Relaxed structures: CsKBr2

Films of CsKBr2 with (11-20) faces were cut to different thicknesses. Each has the bulk's composition, and bare surfaces. The in-plane lattice was held at the bulk's, and all atoms relaxed.

CsKBr2 (P-3m1), relaxed in PBEsol (Quantum ESPRESSO):
{"group": "P-3m1", "cell": {"a": 4.708, "c": 8.375}, "sites": [["Br", "2d", "1/3", "2/3", 0.7265], ["Cs", "1a", 0, 0, 0], ["K", "1b", 0, 0, 0.5]]}

The (11-20) surface of CsKBr2 (P-3m1), 4.7 Å film, relaxed in PBEsol (Quantum ESPRESSO):
8
Lattice="8.154 0 0 0 8.3753 0 0 0 15.3624" pbc="T T F"
Br 6.515 2.281 6.453
Br 1.639 6.095 6.453
Cs 4.077 0 6.882
K 4.077 4.188 7.109
K 0 4.188 8.253
Cs 0 0 8.48
Br 2.438 2.281 8.909
Br 5.716 6.095 8.909

The (11-20) surface of CsKBr2 (P-3m1), 7.1 Å film, relaxed in PBEsol (Quantum ESPRESSO):
12
Lattice="8.154 0 0 0 8.3753 0 0 0 17.7248" pbc="T T F"
Cs 4.077 0 6.425
Br 6.569 2.321 6.621
Br 1.585 6.054 6.621
K 4.077 4.188 6.851
Cs 0 0 8.862
Br 2.713 2.155 8.862
K 0 4.188 8.862
Br 5.441 6.22 8.862
K 4.077 4.188 10.874
Br 6.569 2.321 11.104
Br 1.585 6.054 11.104
Cs 4.077 0 11.299

The (11-20) surface of CsKBr2 (P-3m1), 9.4 Å film, relaxed in PBEsol (Quantum ESPRESSO):
16
Lattice="8.154 0 0 0 8.3753 0 0 0 20.0872" pbc="T T F"
Br 6.561 2.344 6.545
Br 1.593 6.031 6.545
Cs 4.077 0 6.598
K 4.077 4.188 6.997
Cs 0 0 8.607
K 0 4.188 8.699
Br 2.69 2.208 8.981
Br 5.464 6.168 8.981
Br 6.767 2.208 11.106
Br 1.387 6.168 11.106
K 4.077 4.188 11.388
Cs 4.077 0 11.48
K 0 4.188 13.09
Cs 0 0 13.489
Br 2.484 2.344 13.542
Br 5.67 6.031 13.542
